Relaxed surfaces of Bi3Te2Se (P-3m1)

Miller indices refer to the conventional cell with roughly a = 4.4 Å, c = 24.4 Å. A slab's termination, or an adsorbate's site, needn't be the most stable one. Unless it was free, the lattice is the bulk crystal's, which may come from another functional.

A (21-32) slab (48 Bi, 16 Se and 32 Te atoms), relaxed in r2SCAN+rVV10 with the first 40 atoms held:
96
Lattice="11.4977 0 0 -3.2851 24.6284 0 0 0 27.0575" pbc="T T F"
Te 0.821 0.472 11.35
Bi 4.928 12.111 11.271
Bi 7.391 10.381 11.547
Te 0 22.02 11.469
Te 9.855 7.598 11.701
Bi 2.464 20.246 11.74
Bi 0.821 5.806 11.97
Se 4.928 18.371 11.999
Se 3.285 3.957 12.232
Bi 7.391 16.522 12.262
Bi 5.749 2.082 12.492
Te -1.643 14.73 12.53
Bi 0.821 11.947 12.684
Te 8.213 0.308 12.763
Te 7.391 21.855 12.882
Bi 3.285 10.217 12.96
Te 5.749 7.434 13.114
Bi -1.643 20.081 13.153
Bi 8.213 5.642 13.383
Se 0.821 18.207 13.412
Se 10.676 3.792 13.645
Bi 3.285 16.357 13.674
Bi 1.643 1.918 13.905
Te 5.749 14.566 13.943
Bi 8.213 11.783 14.097
Te 4.106 0.144 14.176
Te 3.285 21.691 14.295
Bi -0.821 10.052 14.373
Te 1.643 7.269 14.527
Bi 5.749 19.917 14.566
Bi 4.106 5.478 14.796
Se 8.213 18.043 14.825
Se 6.57 3.628 15.058
Bi -0.821 16.193 15.087
Bi 9.034 1.754 15.318
Te 1.643 14.401 15.356
Bi 4.106 11.618 15.51
Te 8.213 24.608 15.589
Te -0.821 21.527 15.708
Bi 6.57 9.888 15.786
Te 0.715 22.542 7.227
Bi 3.043 20.816 7.707
Se 5.67 18.899 7.885
Bi 8.181 16.978 8.137
Te -0.864 15.247 8.184
Te 8.156 22.4 8.529
Bi 1.718 12.637 8.737
Te 6.595 7.951 8.856
Bi -0.906 20.848 8.888
Bi 3.779 10.499 9.031
Se 1.737 18.872 9.04
Bi 8.9 6.083 9.339
Bi 4.23 17.23 9.492
Te 6.482 15.118 9.555
Se -0.005 4.372 9.71
Bi 2.549 2.316 9.843
Te 5.014 0.807 9.982
Bi -0.175 10.74 10.108
Bi 6.629 20.509 10.143
Te 4.096 22.232 10.084
Te 2.409 7.904 10.19
Bi 8.981 12.634 10.207
Se 8.929 18.364 10.446
Bi 4.871 6.296 10.492
Bi -0.022 16.462 10.643
Se 7.521 4.319 10.854
Te 2.422 14.733 10.962
Bi 10.002 2.48 11.225
Bi 1.496 19.519 15.832
Te 9.076 7.267 16.096
Se 3.977 17.68 16.203
Bi 0.022 5.538 16.414
Se 2.568 3.636 16.611
Bi 6.626 15.703 16.565
Bi 4.869 1.491 16.914
Bi 2.517 9.366 16.85
Bi 0.175 11.259 16.95
Te 9.089 14.095 16.868
Te 4.117 24.396 16.973
Te 6.483 21.192 17.076
Bi -2.549 19.683 17.215
Se 0.005 17.628 17.348
Te 5.016 6.882 17.502
Bi 7.267 4.77 17.565
Bi 2.598 15.916 17.718
Se 9.761 3.127 18.017
Bi 7.719 11.5 18.026
Bi 0.906 1.152 18.169
Te 4.903 14.048 18.201
Bi 9.78 9.363 18.321
Te 0.056 24.228 18.529
Bi 3.316 5.021 18.92
Te 0.864 6.752 18.874
Se 5.828 3.1 19.172
Bi 8.455 1.183 19.351
Te 7.497 24.085 19.83

A (20-23) slab (36 Bi, 12 Se and 24 Te atoms), relaxed in r2SCAN+rVV10 with the first 30 atoms held:
72
Lattice="4.3457 0 0 2.1729 50.2128 0 0 0 27.0759" pbc="T T F"
Bi 4.346 37.142 11.283
Bi 4.346 27.008 11.519
Bi 4.346 5.588 11.726
Bi 4.346 16.556 11.682
Bi 2.173 45.349 11.889
Bi 2.173 35.216 12.126
Te 2.173 25.039 12.352
Se 2.173 3.545 12.542
Te 2.173 14.57 12.512
Te 4.346 32.257 12.731
Se 4.346 43.282 12.7
Te 4.346 21.789 12.89
Bi 4.346 11.612 13.116
Bi 4.346 1.478 13.353
Bi 2.173 41.24 13.516
Bi 2.173 30.272 13.56
Bi 2.173 19.82 13.723
Bi 2.173 9.686 13.959
Te 4.346 49.723 14.186
Te 4.346 39.254 14.345
Se 4.346 28.229 14.376
Se 4.346 17.753 14.533
Te 4.346 6.728 14.564
Te 2.173 46.472 14.723
Bi 2.173 36.295 14.95
Bi 2.173 26.162 15.186
Bi 2.173 15.71 15.35
Bi 2.173 4.742 15.393
Bi 4.346 44.503 15.557
Bi 4.346 34.37 15.793
Te 4.346 8.574 7.342
Te 2.173 48.137 7.338
Bi 2.173 38.641 7.845
Bi 2.173 6.796 8.208
Bi 4.346 36.577 8.346
Bi 4.346 46.412 8.265
Se 4.346 4.506 9.193
Te 2.173 22.498 9.153
Se 2.173 44.074 9.224
Te 2.173 33.244 9.272
Bi 2.173 13.212 9.828
Bi 2.173 2.427 9.857
Bi 4.346 31.307 9.946
Bi 4.346 42.248 9.894
Bi 4.346 11.1 10.133
Bi 4.346 20.777 10.095
Te 2.173 40.018 10.444
Te 4.346 0.404 10.472
Se 2.173 29.101 10.903
Te 2.173 7.671 11.04
Se 2.173 18.461 11.119
Te 4.346 47.333 11.092
Se 4.346 2.832 15.956
Te 4.346 13.627 16.035
Te 4.346 24.172 15.963
Se 2.173 42.382 16.011
Te 2.173 31.409 16.413
Te 2.173 20.893 16.602
Bi 2.173 10.2 16.943
Bi 2.173 0.511 16.981
Bi 4.346 29.309 17.058
Bi 4.346 40.164 17.147
Bi 4.346 8.088 17.248
Bi 4.346 18.87 17.218
Se 2.173 27.418 17.791
Se 2.173 16.791 17.883
Te 2.173 48.993 17.907
Te 2.173 38.342 17.951
Bi 4.346 25.116 18.779
Bi 4.346 14.5 18.867
Te 2.173 12.722 19.733
Te 2.173 23.383 19.706

A (10-11) slab (18 Bi, 6 Se and 12 Te atoms), relaxed in r2SCAN+rVV10 with the first 18 atoms held:
36
Lattice="4.3457 0 0 2.1729 24.7513 0 0 0 26.711" pbc="T T F"
Te 2.173 7.969 10.95
Te 4.346 0.743 11.107
Bi 4.346 16.985 11.067
Bi 4.346 6.05 11.924
Te 4.346 22.292 11.884
Te 2.173 15.066 12.042
Se 2.173 4.073 12.889
Bi 4.346 12.16 12.864
Bi 2.173 20.39 12.861
Bi 2.173 10.302 13.847
Se 4.346 18.389 13.822
Bi 4.346 2.072 13.85
Te 4.346 7.397 14.669
Te 2.173 0.17 14.827
Bi 2.173 16.412 14.787
Bi 2.173 5.478 15.644
Te 2.173 21.72 15.604
Te 4.346 14.493 15.761
Te 4.346 8.595 7.261
Te 2.173 22.734 8.116
Bi 2.173 6.864 8.22
Bi 4.346 21.081 9.174
Se 4.346 4.718 9.501
Bi 2.173 13.492 9.479
Bi 4.346 11.407 9.942
Bi 2.173 2.719 10.318
Se 2.173 18.833 10.355
Se 4.346 3.629 16.356
Bi 4.346 19.744 16.393
Bi 2.173 11.056 16.769
Bi 4.346 8.97 17.232
Se 2.173 17.744 17.21
Bi 2.173 1.381 17.537
Bi 4.346 15.598 18.491
Te 2.173 24.48 18.595
Te 2.173 13.867 19.45

A (10-12) slab (18 Bi, 6 Se and 12 Te atoms), relaxed in r2SCAN+rVV10:
36
Lattice="4.3457 0 0 0 25.5953 0 0 0 24.6579" pbc="T T F"
Se 2.173 3.181 7.405
Bi 0 16.347 7.648
Bi 0 1.249 7.949
Te 2.173 14.379 7.879
Te 2.173 24.616 8.539
Bi 0 11.46 8.702
Te 0 21.22 8.842
Bi 2.173 9.411 9.182
Te 0 6.318 9.308
Bi 2.173 19.416 9.627
Bi 2.173 4.352 9.834
Se 0 16.893 10.329
Se 0 1.987 10.635
Bi 2.173 14.926 11.061
Bi 2.173 25.426 11.323
Te 0 12.763 11.388
Te 0 23.413 12.135
Bi 2.173 9.982 12.201
Bi 0 7.865 12.457
Te 2.173 20.03 12.523
Te 2.173 5.085 13.27
Bi 0 18.017 13.335
Bi 0 2.922 13.597
Se 2.173 15.861 14.023
Se 2.173 0.955 14.329
Bi 0 13.496 14.824
Bi 0 24.028 15.031
Te 2.173 11.53 15.349
Bi 0 8.437 15.476
Te 2.173 22.223 15.816
Bi 2.173 6.388 15.956
Te 0 18.827 16.118
Bi 2.173 16.599 16.709
Te 0 3.469 16.779
Bi 2.173 1.501 17.01
Se 0 14.667 17.253

A (10-12) slab (30 Bi, 10 Se and 20 Te atoms), relaxed in r2SCAN+rVV10:
60
Lattice="4.3457 0 0 0 25.5953 0 0 0 31.8521" pbc="T T F"
Se 2.173 3.132 7.354
Bi 0 16.439 7.684
Te 2.173 14.45 7.774
Bi 0 1.308 8.018
Te 2.173 24.622 8.618
Bi 0 11.513 8.663
Te 0 21.406 8.97
Bi 2.173 9.449 9.069
Te 0 6.398 9.192
Bi 2.173 19.559 9.641
Bi 2.173 4.465 9.78
Se 0 17 10.324
Se 0 2.044 10.671
Bi 2.173 14.949 10.973
Bi 2.173 25.537 11.359
Te 0 12.809 11.461
Bi 2.173 9.939 12.066
Te 0 23.496 12.192
Bi 0 7.912 12.612
Te 2.173 20.097 12.594
Te 2.173 5.099 13.071
Bi 0 18.075 13.304
Bi 0 3.152 13.671
Se 2.173 15.846 13.7
Se 2.173 0.938 14.514
Bi 0 13.757 14.606
Bi 0 24.436 14.991
Te 2.173 11.729 15.196
Bi 0 8.8 15.557
Te 2.173 22.349 15.703
Te 0 18.881 16.149
Bi 2.173 6.835 16.295
Te 0 3.905 16.656
Bi 2.173 16.793 16.861
Bi 2.173 1.877 17.247
Se 0 14.696 17.338
Bi 2.173 12.483 18.181
Se 0 25.384 18.152
Bi 2.173 23.155 18.548
Te 0 10.535 18.781
Bi 2.173 7.722 19.24
Te 0 21.133 19.258
Te 2.173 17.733 19.66
Bi 0 5.695 19.786
Te 2.173 2.826 20.391
Bi 0 15.692 20.494
Bi 0 0.686 20.879
Se 2.173 13.591 21.181
Se 2.173 24.23 21.528
Bi 0 11.17 22.072
Bi 0 21.671 22.211
Te 2.173 9.237 22.66
Bi 0 6.185 22.783
Te 2.173 19.824 22.883
Bi 2.173 4.122 23.189
Te 0 16.608 23.234
Bi 2.173 14.327 23.834
Te 0 1.185 24.078
Bi 2.173 24.791 24.168
Se 0 12.502 24.498

A (21-33) slab (48 Bi, 16 Se and 32 Te atoms), relaxed in r2SCAN+rVV10 with the first 36 atoms held:
96
Lattice="11.4977 0 0 0.8213 24.8329 0 0 0 25.503" pbc="T T F"
Te 4.928 0.197 10.678
Bi 10.676 20.16 10.791
Se 1.643 18.274 10.943
Bi 4.106 16.413 11.1
Bi 9.034 11.821 11.262
Te 6.57 14.609 11.266
Te 2.464 7.291 11.434
Bi 11.498 10.078 11.439
Bi 4.928 5.487 11.601
Se 7.391 3.625 11.757
Bi 9.855 1.739 11.909
Te 4.106 21.703 12.023
Te 1.643 24.785 12.079
Bi 6.57 19.916 12.192
Se 9.034 18.03 12.345
Bi 11.498 16.168 12.501
Bi 4.928 11.577 12.663
Te 2.464 14.364 12.668
Te 9.855 7.046 12.835
Bi 7.391 9.834 12.84
Bi 0.821 5.242 13.002
Se 3.285 3.381 13.158
Bi 5.749 1.495 13.311
Te 11.498 21.458 13.424
Te 9.034 24.541 13.48
Bi 2.464 19.672 13.594
Se 4.928 17.785 13.746
Bi 7.391 15.924 13.902
Bi 0.821 11.333 14.064
Te 9.855 14.12 14.069
Te 5.749 6.802 14.237
Bi 3.285 9.589 14.241
Bi 8.213 4.998 14.403
Se 10.676 3.136 14.56
Bi 1.643 1.25 14.712
Te 7.391 21.214 14.825
Te 3.278 8.184 7.258
Bi 5.641 6.331 7.615
Bi 11.166 10.596 7.573
Se 8.124 4.469 7.726
Te 1.653 0.762 7.824
Bi 10.766 2.453 7.838
Te 4.84 22.473 7.804
Te 10.645 7.713 8.153
Bi 7.186 20.736 8.219
Se 9.808 18.821 8.32
Bi 0.923 16.916 8.444
Te 3.382 15.307 8.502
Bi 1.728 6.261 8.719
Bi 8.202 10.547 8.695
Bi 5.997 12.695 8.685
Se 4.215 4.383 8.795
Te 9.012 0.548 9.159
Bi 6.714 2.538 9.218
Te 12.198 22.184 9.221
Se 5.894 18.696 9.418
Bi 3.165 20.698 9.361
Bi 1.449 12.028 9.641
Bi 4.188 10.527 9.8
Te 10.744 14.984 9.816
Bi 8.367 17.059 9.788
Bi 9.076 5.806 10.057
Te 6.539 7.616 10.146
Se 11.382 3.846 10.207
Bi 2.442 1.782 10.401
Te 8.199 21.995 10.704
Te 4.941 24.248 14.799
Bi 9.877 19.629 15.102
Se 0.937 17.565 15.296
Te 5.78 13.794 15.357
Bi 3.243 15.604 15.446
Bi 3.952 4.352 15.715
Te 1.574 6.427 15.687
Bi 8.131 10.883 15.703
Bi 10.87 9.383 15.862
Bi 9.153 0.712 16.142
Se 6.425 2.715 16.085
Bi 5.605 18.873 16.285
Te 3.307 20.862 16.344
Te 0.942 24.06 16.282
Se 8.104 17.028 16.708
Bi 6.322 8.716 16.818
Bi 4.117 10.863 16.808
Bi 10.591 15.15 16.784
Te 8.937 6.103 17.001
Bi 11.396 4.495 17.059
Se 2.511 2.59 17.183
Bi 5.133 0.675 17.284
Te 1.674 13.698 17.35
Bi 1.553 18.958 17.665
Te 10.666 20.648 17.679
Te 8.3 23.77 17.699
Se 4.195 16.942 17.777
Bi 1.153 10.815 17.93
Bi 6.678 15.08 17.889
Te 9.041 13.227 18.245
